Relaxed structures from a DFT study of a free-standing (001) film of 6 cation layers cut from antipolar orthorhombic (Pbca) ZrO2; indexed on a 10.1 × 5.3 × 5.1 Å cell, at +1.5% biaxial strain, bare

They can include metastable forms, forms that only their symmetry keeps from distorting, and reference structures, such as a clean host or a free molecule. Many lattices were held, and may come from another functional. Learned potentials proposed many of the starting structures, and made any amorphous part.

A bulk crystal (ZrO2), relaxed in r2SCAN+rVV10 with the lattice of the film's plane held:
{"group": "Pbca", "cell": {"a": 5.031, "b": 10.219, "c": 5.342}, "sites": [["O", "8c", 0.002, 0.0213, 0.239], ["O", "8c", 0.1285, 0.7106, 0.874], ["Zr", "8c", 0.2479, 0.1159, 0.5342]]}

A film (48 O and 24 Zr atoms), relaxed in r2SCAN+rVV10:
72
Lattice="5.3416 0 0 0 10.2195 0 0 0 29.3" pbc="T T F"
O 1.914 8.381 7.01
O 4.304 0.392 7.239
O 2.056 5.46 7.269
O 1.187 2.716 7.445
Zr 1.003 6.981 8.001
Zr 3.16 9.339 8.224
Zr 0.098 1.449 8.459
Zr 2.273 3.968 8.534
O 4.675 8.006 8.84
O 1.711 0.322 9.185
O 3.945 2.705 9.365
O 0.988 5.325 9.6
O 1.9 7.825 9.589
O 3.637 5.184 9.706
O 4.246 0.168 9.841
O 1.289 2.729 10.144
Zr 5.065 4.079 10.732
Zr 5.339 8.798 10.743
Zr 2.746 1.271 10.888
Zr 2.481 6.283 10.986
O 3.644 7.848 11.588
O 1.443 10.04 11.808
O 0.897 7.379 11.956
O 4.361 2.627 12.167
O 1.392 4.829 12.189
O 4.033 5.241 12.21
O 4.165 10.167 12.196
O 1.912 2.107 12.727
Zr 0.186 1.059 13.244
Zr 2.862 8.845 13.284
Zr 2.88 3.84 13.408
Zr 0.262 6.171 13.567
O 2.075 7.13 14.235
O 4.576 7.829 14.235
O 1.281 9.842 14.471
O 3.847 10.199 14.618
O 4.159 5.09 14.682
O 1.383 4.732 14.828
O 0.59 2.021 15.065
O 3.429 2.719 15.065
Zr 2.403 1.061 15.733
Zr 5.125 8.95 15.892
Zr 5.144 3.735 16.016
Zr 2.479 6.168 16.056
O 0.754 7.216 16.572
O 3.973 0.131 17.09
O 3.842 5.057 17.105
O 3.646 7.736 17.132
O 1.272 9.938 17.111
O 1.77 2.268 17.345
O 1.223 4.929 17.491
O 4.363 2.738 17.711
Zr 0.184 1.173 18.314
Zr 5.261 6.379 18.411
Zr 2.669 3.687 18.558
Zr 2.941 9.187 18.567
O 1.376 7.837 19.156
O 3.761 5.276 19.46
O 4.369 0.072 19.593
O 1.677 0.213 19.7
O 0.766 2.713 19.712
O 4.062 7.813 19.934
O 0.955 5.429 20.114
O 3.333 2.894 20.459
Zr 2.568 6.557 20.841
Zr 0.392 9.076 20.766
Zr 4.848 4.227 21.076
Zr 1.663 1.869 21.299
O 1.478 7.824 21.855
O 0.608 0.349 22.031
O 3.703 5.499 22.062
O 0.753 3.269 22.29

A film (48 O and 24 Zr atoms), relaxed in r2SCAN+rVV10:
72
Lattice="5.3416 0 0 0 10.2195 0 0 0 29.2" pbc="T T F"
O 1.84 8.295 7.019
O 1.993 5.358 7.33
O 4.075 0.473 7.366
O 1.067 2.648 7.608
Zr 0.929 6.887 8.002
Zr 3.026 9.287 8.271
Zr 5.251 1.453 8.622
Zr 2.159 3.931 8.688
O 4.605 7.985 8.776
O 1.433 0.168 9.326
O 3.774 2.648 9.63
O 1.831 7.793 9.574
O 0.895 5.303 9.651
O 3.544 5.167 9.813
O 4.032 0.058 9.94
O 1.101 2.679 10.26
Zr 0.042 8.806 10.636
Zr 5.009 4.129 10.892
Zr 2.547 1.194 10.98
Zr 2.464 6.379 11.077
O 3.528 8.06 11.629
O 0.694 7.304 11.81
O 1.22 10.072 11.943
O 1.378 4.883 12.211
O 3.967 5.382 12.293
O 3.919 0.33 12.355
O 4.503 2.905 12.583
O 1.904 2.183 12.821
Zr 0.133 1.172 13.417
Zr 2.948 9.004 13.437
Zr 2.817 3.912 13.496
Zr 0.203 6.277 13.565
O 2.05 7.213 14.123
O 4.662 8.026 14.182
O 1.382 9.99 14.607
O 3.96 0.157 14.799
O 1.282 4.846 14.781
O 4.063 5.256 14.77
O 0.646 2.139 15.319
O 3.354 2.884 15.322
Zr 2.433 1.134 15.958
Zr 5.123 3.89 16.037
Zr 2.513 6.281 16.01
Zr 5.168 9.02 15.995
O 0.688 7.203 16.585
O 3.37 8.061 16.626
O 1.268 9.997 17.198
O 4.035 0.22 17.302
O 1.359 4.85 17.305
O 3.916 5.274 17.261
O 1.934 2.14 17.869
O 4.608 2.931 17.917
Zr 0.113 1.173 18.526
Zr 2.766 3.886 18.546
Zr 0.276 6.293 18.51
Zr 2.959 8.995 18.512
O 2.107 7.215 19.031
O 4.789 8.079 19.029
O 4.074 5.35 19.68
O 1.403 9.948 19.653
O 3.985 0.196 19.94
O 1.31 4.877 19.945
O 0.669 2.193 20.4
O 3.332 2.879 20.421
Zr 2.251 1.045 20.927
Zr 4.918 4.027 20.937
Zr 0.057 8.849 21.048
Zr 2.724 6.441 21.059
O 0.897 7.129 21.515
O 3.57 8.165 21.504
O 1.133 0.002 22.167
O 3.8 5.068 22.181

A film (48 O and 24 Zr atoms), relaxed in r2SCAN+rVV10:
72
Lattice="5.3416 0 0 0 10.2195 0 0 0 28.8" pbc="T T F"
O 1.542 5.122 6.98
O 4.213 10.204 6.979
O 1.781 2.032 7.667
O 4.452 3.074 7.667
Zr 5.288 1.347 8.108
Zr 2.618 3.759 8.108
Zr 0.425 6.173 8.219
Zr 3.095 9.153 8.219
O 2.014 7.315 8.726
O 4.684 8.011 8.723
O 4.03 5.323 9.218
O 1.359 10.002 9.218
O 3.939 0.258 9.482
O 1.269 4.848 9.482
O 0.557 2.118 10.145
O 3.229 2.987 10.145
Zr 2.393 1.2 10.646
Zr 5.065 3.906 10.647
Zr 2.566 6.306 10.612
Zr 5.237 9.018 10.611
O 0.716 7.247 11.216
O 3.388 8.078 11.215
O 4.085 0.204 11.909
O 1.413 4.901 11.909
O 3.976 5.344 11.855
O 1.305 9.98 11.854
O 1.981 2.122 12.579
O 4.652 2.983 12.579
Zr 0.225 6.285 13.133
Zr 2.896 9.039 13.133
Zr 0.158 1.185 13.156
Zr 2.829 3.92 13.156
O 2.032 7.252 13.73
O 4.702 8.072 13.73
O 3.947 0.213 14.426
O 1.277 4.891 14.426
O 4.062 5.323 14.374
O 1.391 10.001 14.374
O 0.636 2.142 15.069
O 3.306 2.962 15.07
Zr 2.509 6.294 15.644
Zr 5.18 9.03 15.644
Zr 2.442 1.175 15.667
Zr 5.113 3.929 15.667
O 0.686 7.231 16.221
O 3.357 8.093 16.221
O 4.032 0.235 16.946
O 1.362 4.87 16.945
O 3.924 5.313 16.891
O 1.253 10.011 16.891
O 1.95 2.137 17.585
O 4.621 2.968 17.584
Zr 0.101 1.197 18.189
Zr 2.772 3.908 18.188
Zr 0.273 6.309 18.153
Zr 2.944 9.015 18.153
O 2.109 7.227 18.655
O 4.78 8.096 18.654
O 4.069 5.367 19.318
O 1.398 9.957 19.319
O 3.979 0.212 19.582
O 1.307 4.891 19.582
O 0.654 2.204 20.077
O 3.324 2.9 20.075
Zr 2.242 1.061 20.582
Zr 4.913 4.042 20.581
Zr 2.718 6.455 20.691
Zr 0.047 8.868 20.691
O 0.884 7.141 21.132
O 3.555 8.183 21.132
O 1.124 0.011 21.821
O 3.794 5.092 21.82

A film (48 O and 24 Zr atoms), relaxed in r2SCAN+rVV10:
72
Lattice="5.3416 0 0 0 10.2195 0 0 0 28.9" pbc="T T F"
O 4.35 5.187 7.01
O 1.68 10.137 7.01
O 4.275 2.199 7.432
O 1.604 2.905 7.431
Zr 0.584 1.359 8.03
Zr 3.254 3.745 8.03
Zr 0.015 6.249 8.305
Zr 2.686 9.075 8.305
O 1.927 7.246 8.677
O 4.598 8.077 8.678
O 3.89 0.189 9.389
O 1.219 4.916 9.389
O 4.012 5.3 9.519
O 1.341 10.024 9.519
O 0.791 2.195 10.04
O 3.462 2.909 10.041
Zr 2.438 6.259 10.64
Zr 5.109 9.065 10.64
Zr 2.536 1.197 10.733
Zr 5.207 3.908 10.733
O 0.615 7.251 11.236
O 3.286 8.074 11.236
O 4.068 0.209 11.945
O 1.397 4.896 11.944
O 3.935 5.325 11.976
O 1.264 10 11.977
O 2.01 2.16 12.612
O 4.681 2.945 12.611
Zr 0.188 1.169 13.232
Zr 2.859 3.936 13.232
Zr 0.168 6.304 13.178
Zr 2.839 9.021 13.178
O 2.007 7.252 13.785
O 4.678 8.073 13.786
O 3.95 0.211 14.469
O 1.28 4.895 14.469
O 4.071 5.332 14.469
O 1.4 9.993 14.47
O 0.669 2.146 15.128
O 3.339 2.96 15.128
Zr 2.465 1.173 15.736
Zr 5.136 3.933 15.735
Zr 2.506 6.294 15.707
Zr 5.177 9.031 15.708
O 0.686 7.235 16.288
O 3.357 8.09 16.288
O 4.044 0.232 17.006
O 1.374 4.874 17.006
O 3.93 5.312 16.964
O 1.259 10.014 16.965
O 1.969 2.14 17.649
O 4.64 2.967 17.649
Zr 0.28 6.312 18.22
Zr 2.952 9.014 18.221
Zr 0.117 1.195 18.255
Zr 2.789 3.912 18.254
O 2.118 7.229 18.724
O 4.789 8.097 18.724
O 4.082 5.369 19.389
O 1.412 9.956 19.39
O 3.992 0.214 19.646
O 1.32 4.892 19.646
O 0.669 2.205 20.143
O 3.34 2.902 20.141
Zr 2.256 1.062 20.65
Zr 4.927 4.043 20.649
Zr 2.733 6.457 20.761
Zr 0.062 8.869 20.761
O 0.899 7.142 21.204
O 3.57 8.184 21.203
O 1.138 0.013 21.89
O 3.809 5.093 21.89
